Relaxed point defects in GaAlAs2 (P-4m2)

Each is one defect in a periodic cell, named by the atoms that it adds and removes. Nearby atoms may have rearranged, and its site needn't be the most stable one. Unless it was free, the lattice is the bulk crystal's, which may come from another functional.

One interstitial Ga atom (Al12As24Ga13, charge +1), relaxed in r2SCAN+rVV10:
49
Lattice="-4.0013 -8.0026 -5.6514 4.0013 -8.0026 5.6514 -8.0026 4.0013 5.6514" pbc="T T T"
Al -6.016 -6.044 -2.819
Al -2.015 -10.092 -2.726
Al -2.023 -5.931 -2.724
As -5.875 -4.002 -1.496
As -2.044 -12.073 -1.361
As -6.012 -8.012 -1.389
As -2.014 -3.94 -1.368
As -2.036 -8.015 -1.347
Ga -7.816 -3.985 -0.094
Ga -0.018 -11.995 0.001
Ga 0.002 -7.994 0.014
Ga -0.002 -4.02 0.012
Ga -4.036 -8.01 0.064
Ga -3.989 -3.995 0.059
Ga -10.011 -4.013 1.34
As -0.026 -13.997 1.411
As -4.027 -10.024 1.443
As -0.016 -10.001 1.391
As -7.995 -6.023 1.416
As -4.021 -5.998 1.445
As -0.042 -5.998 1.418
As -8.004 -1.958 1.43
As -4.017 -1.993 1.443
As -0.033 -2.041 1.434
Al -6.025 -9.978 2.836
Al -2.001 -9.977 2.804
Al 1.968 -10.014 2.799
Al 1.958 -5.995 2.806
Al -6.009 -5.989 2.857
Al -2.021 -5.998 2.85
Al -6.006 -1.998 2.855
Al -2.026 -2.007 2.865
As -6.001 -11.999 4.223
As -6.027 -7.994 4.246
As -2.033 -8.007 4.24
As 1.856 -8.008 4.164
As -6.017 -3.992 4.246
As -2.022 -4.007 4.259
As -6.02 -0.002 4.252
Ga 3.808 -8.017 5.551
Ga -4.026 -7.972 5.654
Ga -0.065 -8.008 5.682
Ga -4.024 -3.993 5.671
Ga -0.048 -4.024 5.697
Ga -4.017 -0.028 5.655
As -4.017 -5.99 7.081
As -0.023 -6.023 7.099
As -4.026 -2.005 7.09
Al -2.022 -6.023 8.492

One interstitial Ga atom (Al12As24Ga13, charge +2, atomic moments summing to 0.6 μB), relaxed in r2SCAN+rVV10:
49
Lattice="-4.0013 -8.0026 -5.6514 4.0013 -8.0026 5.6514 -8.0026 4.0013 5.6514" pbc="T T T"
Al -6.021 -6.054 -2.815
Al -2.012 -10.123 -2.695
Al -2.014 -5.904 -2.7
As -5.875 -4.001 -1.502
As -6.028 -8.004 -1.378
As -2.025 -8.014 -1.381
As -2.006 -3.92 -1.354
As -2.037 -12.096 -1.341
Ga -7.817 -3.995 -0.113
Ga -4.047 -8.005 0.043
Ga -3.993 -3.997 0.063
Ga -10.01 -4.014 1.334
As -0.003 -14.016 1.422
As -4.022 -10.012 1.432
As -0.022 -10.005 1.397
As -8.021 -6.007 1.422
As -4.021 -6.004 1.434
As -0.048 -6.001 1.419
As -8.019 -1.991 1.425
As -4.017 -1.992 1.438
As -0.013 -2.007 1.443
Al -6.02 -9.967 2.831
Al -2.009 -9.967 2.805
Al 1.959 -6.001 2.799
Al -6.006 -5.976 2.854
Al -2.03 -6.002 2.853
Al -6.002 -2.017 2.861
Al -2.036 -1.99 2.877
As -6.01 -11.999 4.23
As -6.03 -7.986 4.233
As -2.045 -8.008 4.248
As 1.845 -8.009 4.17
As -2.013 -4.003 4.246
As -6.021 -0.012 4.246
As -6.005 -3.997 4.252
Ga 3.799 -8.012 5.536
Ga -4.042 -7.975 5.647
Ga -7.999 -7.997 5.653
Ga -0.081 -8.002 5.69
Ga -7.985 -3.995 5.66
Ga -4.006 -3.998 5.666
Ga -0.055 -4.014 5.697
Ga -7.988 -0.014 5.667
Ga -4.035 -0.033 5.66
As -4.008 -5.995 7.079
As -0.019 -6.01 7.097
As -4.023 -2.011 7.091
Al -6.026 -6.008 8.441
Al -2.017 -6.036 8.494

One interstitial Al atom (Al13As24Ga12, charge +3), relaxed in r2SCAN+rVV10:
49
Lattice="-4.0013 -8.0026 -5.6514 4.0013 -8.0026 5.6514 -8.0026 4.0013 5.6514" pbc="T T T"
Al -3.983 -8.008 -2.855
Al -6.074 -5.918 -2.839
As -1.997 -12.04 -1.421
As -5.997 -8.002 -1.433
As -1.959 -8.004 -1.426
As -5.985 -3.977 -1.418
As -2.009 -3.968 -1.42
Ga -7.986 -3.991 -0.023
Ga -4.003 -4.001 -0.001
Ga -3.981 -8.004 0.115
As 0.015 -13.989 1.403
As -3.98 -10.034 1.414
As 0.012 -10.021 1.436
As -7.942 -5.989 1.381
As -3.975 -5.977 1.417
As 0.017 -6.006 1.419
As -7.957 -2 1.376
As -4.003 -1.992 1.372
As 0.027 -2.019 1.4
Al -5.981 -10.001 2.808
Al -1.995 -9.989 2.83
Al -9.892 -6.079 2.815
Al -5.97 -6.021 2.824
Al -1.985 -6.016 2.826
Al -2.068 -2.085 2.81
Al -5.981 -2.008 2.801
Al -9.895 -1.923 2.806
As -5.956 -12.002 4.198
As -5.947 -8.02 4.217
As -1.98 -8.002 4.218
As 1.987 -8.003 4.201
As -5.965 -4.006 4.193
As -1.982 -4.028 4.23
As -5.971 0.015 4.182
Ga -7.961 -7.876 5.536
Ga -7.977 -0.137 5.535
Ga -3.959 -7.991 5.644
Ga 0.006 -7.998 5.626
Ga -3.982 -4.022 5.631
Ga 0.004 -4.003 5.641
Ga -7.834 -4.02 5.726
Ga -4.108 -0.018 5.731
As -3.982 -6.003 7.041
As -0.005 -6.005 7.026
As -3.966 -2.032 7.047
Al -1.992 -5.981 8.436
Al -5.953 -5.992 8.451
Al -5.959 -2.011 8.45
Ga -3.982 -3.999 11.155

As in place of one Al atom (Al23As49Ga24, charge +2), relaxed in r2SCAN+rVV10:
96
Lattice="8.0026 0 -11.3028 4.0013 12.0039 -5.6514 8.0026 4.0013 11.3028" pbc="T T T"
As 9.998 7.998 -12.722
As 9.987 11.99 -12.722
As 14.006 11.98 -12.701
Ga 8.028 4.061 -11.339
Ga 11.998 8.017 -11.326
Ga 11.942 12.03 -11.283
As 7.988 2.003 -9.913
As 7.988 6.019 -9.896
As 12.024 6.023 -9.893
As 8.003 10.006 -9.891
As 12.014 10.014 -9.899
As 16.014 14.012 -9.859
As 10.005 1.997 -8.481
Al 10.004 6.027 -8.542
Al 9.998 9.996 -8.488
Al 14.007 10.005 -8.483
Al 14.006 14 -8.457
Al 5.978 2 -8.424
As 5.988 4.016 -7.069
As 5.997 8.001 -7.073
As 10.009 7.984 -7.07
As 14.006 8.007 -7.075
As 6.001 11.998 -7.096
As 10.003 12.003 -7.053
As 14.001 11.996 -7.069
As 10.001 4.024 -7.045
Ga 7.997 7.986 -5.676
Ga 12.014 8 -5.661
Ga 4.027 11.942 -5.681
Ga 7.976 11.938 -5.682
Ga 15.998 11.998 -5.653
Ga 7.94 3.977 -5.626
Ga 12.066 3.975 -5.632
Ga 12.011 11.994 -5.646
As 3.999 2.004 -4.247
As 7.998 2.002 -4.21
As 4.002 6.004 -4.24
As 8.014 6 -4.243
As 11.996 5.998 -4.25
As 3.981 9.987 -4.242
As 8.02 9.982 -4.242
As 12.015 9.994 -4.237
As 16.003 10 -4.243
As 11.977 14.004 -4.244
As 15.991 14.002 -4.24
Al 6.001 9.97 -2.894
Al 5.978 1.996 -2.82
Al 5.995 6.001 -2.835
Al 10.009 5.99 -2.826
Al 14.01 5.991 -2.839
Al 10.021 9.982 -2.831
Al 14.016 9.994 -2.826
Al 10.031 13.998 -2.769
Al 13.99 13.997 -2.831
Al 17.985 13.991 -2.832
As 2.003 4.003 -1.445
As 5.998 3.998 -1.404
As 10.003 4.001 -1.412
As 14.005 4.012 -1.403
As 6.011 8.021 -1.417
As 10.008 7.992 -1.42
As 14.007 7.984 -1.412
As 10.023 11.983 -1.417
As 14 11.998 -1.424
Ga 8.004 4.006 0.004
Ga 12.001 3.994 0.005
Ga 3.975 4.06 -0.027
Ga 8.015 8.002 -0.007
Ga 12.004 8.003 -0.003
Ga 8.066 12.033 0.021
Ga 12.024 12.001 0.007
Ga 15.997 12.022 -0.018
As 4.023 1.997 1.39
As 8.021 6.008 1.411
As 12.031 6.004 1.407
As 7.992 10.013 1.395
As 11.999 10.001 1.409
As 12.005 14.011 1.407
Al 6.025 6.014 2.82
Al 10.023 6.004 2.825
Al 9.999 10.01 2.814
Al 13.991 10.01 2.817
Al 10.031 14.001 2.843
Al 14.003 13.986 2.806
As 6.02 4.015 4.233
As 10.005 3.997 4.221
As 9.998 8.009 4.222
As 9.993 11.999 4.236
Ga 8.002 8.006 5.64
Ga 11.982 8.009 5.65
Ga 11.995 11.984 5.633
Ga 8.026 4.006 5.652
Ga 11.984 3.997 5.652
As 8 6.01 7.058
Al 10 5.999 8.452
Al 10 10.015 8.455

As in place of one Ga atom (Al24As49Ga23, charge +2), relaxed in r2SCAN+rVV10:
96
Lattice="8.0026 0 -11.3028 4.0013 12.0039 -5.6514 8.0026 4.0013 11.3028" pbc="T T T"
As 10.016 8.012 -12.725
As 10.01 12.002 -12.697
As 14.013 12.007 -12.689
Ga 12.007 8.008 -11.3
Ga 12.011 12.001 -11.276
As 8.001 2.037 -9.879
As 8.008 5.997 -9.885
As 12.008 6.01 -9.888
As 8.001 10.013 -9.873
As 12.003 10 -9.88
As 16.009 14.024 -9.871
Al 10.058 1.972 -8.459
Al 10.013 5.994 -8.483
Al 10.007 9.988 -8.47
Al 14.002 9.993 -8.474
Al 14.006 13.993 -8.47
As 6.016 3.992 -7.069
As 9.986 3.99 -7.082
As 6.024 7.978 -7.068
As 10.018 7.989 -7.065
As 14.001 7.994 -7.07
As 6.031 11.996 -7.078
As 9.984 11.999 -7.074
As 13.99 11.997 -7.069
Ga 12.004 3.99 -5.672
Ga 8.028 7.981 -5.651
As 4.004 12.003 -5.651
Ga 15.981 11.987 -5.654
Ga 8.007 3.993 -5.643
Ga 12.017 7.994 -5.642
Ga 8.043 12.001 -5.589
Ga 11.992 12 -5.65
As 3.997 1.996 -4.227
As 8.004 2.004 -4.226
As 4.011 6.015 -4.233
As 8.01 5.996 -4.232
As 12.01 5.978 -4.232
As 4.005 9.977 -4.228
As 8.022 9.985 -4.234
As 12.001 10.002 -4.239
As 16.002 10.001 -4.233
As 12.006 14.004 -4.244
As 15.99 13.993 -4.239
Al 14.026 6.048 -2.854
Al 6.002 2.001 -2.822
Al 6.015 6 -2.828
Al 10.011 5.999 -2.827
Al 6.061 10.029 -2.803
Al 10.02 9.999 -2.817
Al 13.998 10.014 -2.839
Al 18.003 10.015 -2.841
Al 10.023 14.003 -2.824
Al 13.989 13.998 -2.824
Al 17.951 14.026 -2.807
As 2.024 4.016 -1.418
As 6.02 4.001 -1.419
As 10.018 3.999 -1.424
As 13.98 4 -1.42
As 5.985 8.009 -1.434
As 9.996 7.997 -1.423
As 13.984 8.013 -1.422
As 9.999 12.006 -1.421
As 13.997 12.002 -1.418
Ga 16.004 8.049 -0.068
Ga 4.03 4.018 -0.001
Ga 8.017 4.004 0.006
Ga 7.996 8.012 -0.014
Ga 11.983 8.02 -0.006
Ga 8.028 12.005 0.022
Ga 11.995 11.991 -0.015
Ga 15.992 12.006 -0.013
Ga 11.958 4.007 0.058
As 4.019 2.02 1.416
As 8.001 6.014 1.403
As 11.991 6.025 1.416
As 7.994 10.002 1.417
As 12 10.009 1.417
As 12.002 14.007 1.392
Al 6.008 6.002 2.817
Al 9.985 6.007 2.825
Al 13.951 5.978 2.848
Al 9.996 9.985 2.812
Al 14 9.982 2.81
Al 13.979 13.939 2.799
Al 10.028 13.951 2.803
As 5.997 4.003 4.225
As 10 4.001 4.224
As 9.995 8.002 4.235
As 9.981 11.987 4.232
Ga 7.997 4.001 5.624
Ga 11.986 3.999 5.646
Ga 7.992 8.014 5.639
Ga 11.992 8.001 5.637
Ga 12.003 11.96 5.584
As 8.002 6.001 7.045
Al 9.979 6.052 8.452

Ga in place of one As atom (Al24As47Ga25, charge -2), relaxed in r2SCAN+rVV10:
96
Lattice="8.0026 0 -11.3028 4.0013 12.0039 -5.6514 8.0026 4.0013 11.3028" pbc="T T T"
Al 10.037 10.012 -14.137
As 9.998 8.008 -12.728
As 9.97 11.998 -12.706
As 14.031 12 -12.715
Ga 8.012 8.004 -11.288
Ga 11.997 7.997 -11.309
Ga 8.004 11.994 -11.286
Ga 12.002 12.006 -11.339
Ga 7.999 0.117 -11.233
Ga 8.008 3.896 -11.236
As 8 6.008 -9.916
As 11.985 5.997 -9.888
As 7.999 10.002 -9.879
As 12.005 10.009 -9.895
As 16.001 13.991 -9.905
Ga 8.004 2.011 -9.826
Al 6.028 1.986 -8.507
Al 9.98 1.999 -8.508
Al 6.026 5.984 -8.482
Al 9.973 5.986 -8.485
Al 6.013 10.006 -8.471
Al 10.004 10.002 -8.482
Al 14.003 9.993 -8.484
As 5.977 3.991 -7.063
As 10.037 3.998 -7.059
As 5.997 7.994 -7.075
As 10.002 7.998 -7.074
As 13.996 7.996 -7.067
As 5.988 11.988 -7.076
As 10 12.011 -7.076
As 14.008 12.003 -7.08
Ga 8.006 4.001 -5.689
Ga 7.996 8.011 -5.658
Ga 11.992 8.001 -5.65
Ga 7.982 12.029 -5.662
Ga 12 12.012 -5.669
Ga 16.013 12.007 -5.66
Ga 4.013 4.01 -5.639
Ga 12.002 4.019 -5.637
Ga 4.008 8.002 -5.64
As 8.004 2.004 -4.252
As 4.006 10.006 -4.271
As 11.995 10.02 -4.25
As 3.999 2.003 -4.236
As 4 6.011 -4.235
As 8.002 6.002 -4.246
As 12.019 6.018 -4.216
As 7.994 10.017 -4.243
As 16.006 10.01 -4.238
As 12.036 14.009 -4.24
As 16.027 14.014 -4.243
Al 2.014 1.999 -2.804
Al 6.004 2.002 -2.842
Al 10.001 2.002 -2.843
Al 2.015 6 -2.827
Al 6.002 6 -2.833
Al 10.001 6.005 -2.834
Al 14.009 6.008 -2.794
Al 5.98 10.012 -2.839
Al 9.994 10 -2.838
Al 13.991 9.997 -2.837
Al 10.031 14.001 -2.838
Al 14.031 14.003 -2.83
As 1.991 4.022 -1.435
As 5.998 4 -1.421
As 10.007 4.002 -1.425
As 14.017 3.98 -1.436
As 6 8.005 -1.422
As 10.003 8.003 -1.416
As 14.018 8.029 -1.428
As 10.005 11.998 -1.419
As 14.014 12.003 -1.421
Ga 3.979 3.986 -0.013
Ga 8.001 3.999 -0.014
Ga 12.027 4.016 -0.017
Ga 7.997 7.994 -0.006
Ga 12.026 7.982 -0.012
Ga 7.996 11.972 0.001
Ga 12.01 11.999 -0.005
As 4.041 2.009 1.432
As 7.977 5.996 1.415
As 11.97 6 1.426
As 8.019 9.983 1.435
As 12.016 9.996 1.412
As 12.006 14.001 1.42
Al 5.978 5.993 2.82
Al 9.983 5.994 2.814
Al 10.022 9.985 2.832
Al 9.987 14.005 2.815
As 6.002 3.998 4.239
As 10.003 3.998 4.239
As 10.006 7.99 4.244
As 10.012 11.997 4.226
Ga 8.003 4.004 5.657
Ga 8 7.997 5.654
As 8.006 6.004 7.081
